Relaxed structures: amorphous SiO2/HfO2 with an oxide layer of 75% Pr and 25% Ta

Each slab has the added oxide between SiO2 below and HfO2 above. Learned potentials melted, quenched and relaxed it. DFT then relaxed only its middle, for up to 12 steps.

A slab (Hf24O110Pr6Si24Ta2), relaxed in r2SCAN:
166
Lattice="10.5 0 0 0 10.5 0 0 0 30" pbc="T T F"
O 7.371 4.934 5.479
O 4.651 5.591 5.451
O 1.428 1.684 5.726
O 9.384 2.866 5.721
O 2.756 3.813 5.687
O 6.246 7.569 5.665
O 9.777 0.232 5.99
Si 6.162 5.963 5.968
O 4.251 1.66 6.153
Si 10.389 1.69 6.294
O 6.855 2.518 6.331
Si 8.045 3.649 6.307
Si 3.29 5.213 6.27
O 2.093 6.323 6.282
O 6.211 10.37 6.292
Si 2.782 2.344 6.375
O 8.3 8.687 6.439
O 0.492 8.458 6.629
Si 6.706 8.83 6.611
Si 5.757 1.38 6.766
Si 9.676 9.382 6.874
Si 1.117 7.121 7.32
O 6.214 5.723 7.573
O 8.59 4.231 7.747
O 3.717 4.89 7.8
O 10.267 6.33 7.806
O 10.495 1.789 7.926
O 2.528 2.356 7.994
O 6.161 8.542 8.108
O 5.701 1.542 8.379
O 9.468 9.701 8.445
O 0.676 4.146 8.611
Si 9.78 4.975 8.572
Si 5.046 5.304 8.605
O 2.06 7.514 8.591
Si 1.121 2.605 8.768
Si 5.275 8.222 9.444
O 5.462 4.04 9.497
O 4.895 6.634 9.532
Si 5.874 2.447 9.723
O 3.826 8.942 9.795
Si 2.284 8.32 9.961
O 1.111 9.473 10.009
Si 10.002 9.782 9.964
O 9.464 5.221 10.132
O 1.373 2.224 10.291
O 7.363 2.468 10.264
O 6.352 8.69 10.558
O 9.767 0.711 10.655
O 9.095 8.671 10.795
O 4.841 1.904 10.861
O 2.086 7.458 11.302
Si 7.664 8.249 11.367
Si 0.351 1.653 11.469
Pr 8.11 3.97 11.697
Pr 1.067 5.273 11.733
O 7.469 6.599 11.738
O 10.193 3.032 11.999
O 1.125 0.743 12.495
Si 4.643 2.163 12.454
O 3.481 3.363 12.616
O 7.33 8.641 12.947
O 6.001 2.829 13.128
Pr 2.604 9.73 13.142
O 4.164 0.839 13.218
O 9.872 5.557 13.158
Si 6.853 7.089 13.22
O 5.304 6.756 13.314
O 2.5 5.587 13.683
Si 3.142 4.141 14.017
O 8.112 3.972 14.308
O 7.744 6.471 14.432
Si 9.002 5.337 14.489
O 4.621 4.542 14.731
O 2.953 7.93 14.816
O 2.145 3.353 14.952
Hf 6.303 3.426 15.095
Ta 4.293 6.675 15.05
O 1.554 10.296 15.121
O 9.928 8.586 15.393
O 6.118 1.66 15.886
O 9.735 5.626 15.871
O 5.64 7.551 15.851
Si 0.378 9.705 16.058
Pr 1.226 6.799 16.155
Pr 2.134 1.724 16.449
Pr 7.876 7.848 16.513
O 3.417 5.892 16.621
O 6.884 4.476 16.822
O 4.07 0.093 16.889
O 10.352 0.467 16.923
Si 5.625 0.594 16.959
O 6.732 9.912 17.125
O 4.019 3.068 17.229
O 1.004 8.82 17.347
Hf 3.462 4.544 18.241
O 1.565 3.383 18.395
O 6.83 6.881 18.427
O 1.575 5.981 18.508
O 9.042 5.995 18.547
O 5.592 1.048 18.603
O 8.863 3.563 18.616
Ta 7.253 4.902 18.591
O 8.773 8.798 18.552
O 1.897 0.744 18.699
Hf 0.034 10.041 18.883
Hf 3.677 10.132 18.908
O 8.788 0.722 18.973
Hf 0.041 4.627 19.043
O 5.278 5.128 18.992
Hf 7.128 9.923 19.221
O 5.204 8.893 19.285
O 2.55 8.726 19.475
O 6.92 3.345 19.97
O 3.561 3.292 20.11
Hf 5.558 7.035 20.095
Hf 8.83 7.351 20.128
Hf 1.797 2.132 20.181
Hf 8.736 2.215 20.205
Hf 1.77 7.148 20.213
O 0.088 8.416 20.208
Hf 5.277 2.261 20.284
O 0.079 3.234 20.507
O 0.222 0.71 20.646
O 3.709 0.754 20.626
O 3.623 6.313 20.609
O 7.232 8.489 20.627
O 7.009 0.864 20.734
O 0.065 5.895 20.68
O 7.249 5.878 20.673
O 1.882 1.913 22.325
O 5.376 1.911 22.319
O 8.885 1.914 22.317
O 1.882 7.161 22.321
O 5.38 7.162 22.321
O 8.883 7.165 22.319
O 1.88 4.639 22.515
O 5.377 4.64 22.51
O 8.879 4.642 22.512
O 1.883 9.888 22.513
O 5.378 9.89 22.517
O 8.882 9.894 22.513
Hf 0.133 0.51 22.806
Hf 3.63 0.508 22.81
Hf 7.13 0.507 22.804
Hf 0.129 5.759 22.805
Hf 3.629 5.76 22.806
Hf 7.129 5.759 22.804
Hf 1.88 3.175 23.907
Hf 5.378 3.174 23.9
Hf 8.88 3.173 23.899
Hf 1.88 8.424 23.904
Hf 5.38 8.423 23.905
Hf 8.881 8.426 23.901
O 0.13 1.885 24.276
O 3.631 1.885 24.279
O 7.131 1.884 24.27
O 0.128 4.325 24.33
O 3.63 4.327 24.332
O 7.127 4.324 24.326
O 0.131 7.136 24.273
O 3.63 7.134 24.276
O 7.131 7.135 24.273
O 0.131 9.577 24.331
O 3.629 9.575 24.337
O 7.13 9.575 24.33

A slab (Hf24O110Pr6Si24Ta2), relaxed in r2SCAN:
166
Lattice="10.5 0 0 0 10.5 0 0 0 30" pbc="T T F"
O 0.847 8.879 5.325
O 0.932 1.259 5.541
O 0.265 6.257 5.652
O 2.784 7.264 5.668
Si 1.23 7.497 6.096
O 1.045 3.868 6.246
Si 0.783 10.255 6.177
O 8.918 4.305 6.315
O 5.348 8.243 6.278
O 4.71 5.647 6.405
Si 4.135 7.156 6.525
Si 10.377 4.962 6.559
Si 1.398 2.364 6.67
O 9.794 10.191 6.773
O 8.168 1.87 6.896
O 2.973 2.084 6.972
O 4.761 0.127 7.062
O 6.418 3.913 7.093
O 2.071 10.156 7.195
Si 7.937 3.423 7.269
Si 5.804 9.42 7.346
O 7.31 9.97 7.278
Si 8.584 0.428 7.52
Si 3.33 0.616 7.601
Si 5.347 4.935 7.721
O 1.03 7.616 7.725
O 0.608 2.029 8.051
O 10.328 5.417 8.121
O 3.703 7.353 8.084
O 4.253 4.157 8.63
O 5.888 6.121 8.743
O 8.192 3.64 8.843
O 5.713 8.797 8.85
Si 0.256 6.779 8.89
O 9.165 0.664 9.042
Si 4.938 7.411 9.14
O 3.46 0.611 9.209
O 9.44 7.583 9.428
Si 0.024 1.474 9.458
O 1.43 6.604 9.998
Si 3.937 3.802 10.214
O 1.134 0.671 10.31
Si 8.789 3.617 10.346
O 10.132 2.731 10.374
O 4.159 7.366 10.541
Si 2.721 0.937 10.605
O 2.989 2.563 10.67
O 5.406 3.552 10.795
Si 8.968 8.316 10.821
O 7.904 9.507 10.78
O 9.183 5.073 10.872
Si 2.779 6.594 10.885
O 3.222 5.046 11.033
O 6.166 1.028 11.273
O 10.448 8.777 11.394
O 7.808 3.006 11.469
Si 6.286 2.574 11.718
O 3.205 0.058 11.881
O 8.372 7.247 11.89
Si 6.921 10.198 11.913
O 2.314 7.472 12.223
O 5.697 9.178 12.248
Si 9.094 5.842 12.297
Si 0.696 7.836 12.432
O 0.177 6.283 12.556
O 7.733 0.15 13.222
O 5.771 2.86 13.244
Ta 4.159 9.569 13.343
O 8.572 5.088 13.56
O 0.552 8.332 13.923
O 4.971 0.414 14.208
O 4.584 7.771 14.271
O 6.055 5.317 14.494
Ta 4.758 3.715 14.646
O 0.467 0.857 14.705
O 3.033 2.92 14.655
Pr 1.669 6.277 14.737
O 2.732 9.705 14.719
Si 5.121 6.528 15.145
Pr 7.514 0.789 15.344
Hf 0.429 2.716 15.341
O 3.813 5.465 15.293
O 0.239 4.755 15.462
Hf 0.82 9.566 15.516
O 8.955 2.699 15.716
Pr 8.309 5.004 15.807
O 5.474 2.866 16.103
Pr 3.603 0.932 16.179
O 9.142 9.601 16.161
O 1.31 7.652 16.405
O 5.863 6.867 16.531
O 5.733 10.44 16.685
O 9.048 6.972 16.845
O 1.264 2.544 17.059
Si 8.79 8.477 17.266
O 1.585 10.308 17.25
O 7.415 8.631 18.152
O 7.159 5.099 18.336
Pr 0.605 6.538 18.339
O 9.638 4.697 18.437
O 4.312 1.21 18.507
O 7.113 1.406 18.524
O 9.708 1.406 18.65
Pr 5.745 3.262 18.572
O 4.482 5.309 18.568
Hf 5.922 6.74 18.57
O 9.88 8.739 18.553
Hf 5.943 10.254 18.636
O 4.77 8.485 18.674
Hf 0.396 3.151 18.794
Hf 0.625 10.491 19.008
O 1.796 4.532 19.134
O 1.556 1.752 19.714
O 2.275 6.973 19.904
Hf 8.425 4.995 20.078
O 7.308 6.862 20.144
O 2.228 9.915 20.065
Hf 8.36 1.495 20.173
Hf 3.329 5.187 20.178
Hf 3.365 1.293 20.264
O 7.314 3.29 20.342
Hf 3.557 8.439 20.257
Hf 8.541 8.476 20.255
O 7.359 10.131 20.29
O 4.238 3.216 20.534
O 9.845 3.237 20.644
O 9.811 6.709 20.562
O 4.723 6.719 20.702
O 9.906 10.199 20.704
O 4.71 10.25 20.68
O 3.451 1.479 22.323
O 8.698 1.477 22.319
O 3.446 4.971 22.325
O 8.695 4.971 22.326
O 3.449 8.47 22.326
O 8.697 8.467 22.325
O 0.723 1.473 22.52
O 5.975 1.472 22.515
O 0.721 4.972 22.528
O 5.972 4.971 22.522
O 0.723 8.47 22.523
O 5.973 8.471 22.52
Hf 4.857 3.221 22.808
Hf 10.108 3.221 22.812
Hf 4.858 6.719 22.809
Hf 10.108 6.721 22.815
Hf 4.861 10.222 22.808
Hf 10.111 10.222 22.806
Hf 2.196 1.472 23.907
Hf 7.445 1.472 23.903
Hf 2.194 4.97 23.912
Hf 7.443 4.97 23.91
Hf 2.194 8.47 23.91
Hf 7.443 8.47 23.907
O 1.046 3.22 24.339
O 3.486 3.221 24.281
O 6.296 3.22 24.333
O 8.737 3.22 24.283
O 1.046 6.723 24.343
O 3.486 6.721 24.28
O 6.295 6.722 24.335
O 8.736 6.721 24.285
O 1.048 10.222 24.333
O 3.489 10.224 24.278
O 6.298 10.223 24.333
O 8.737 10.224 24.273
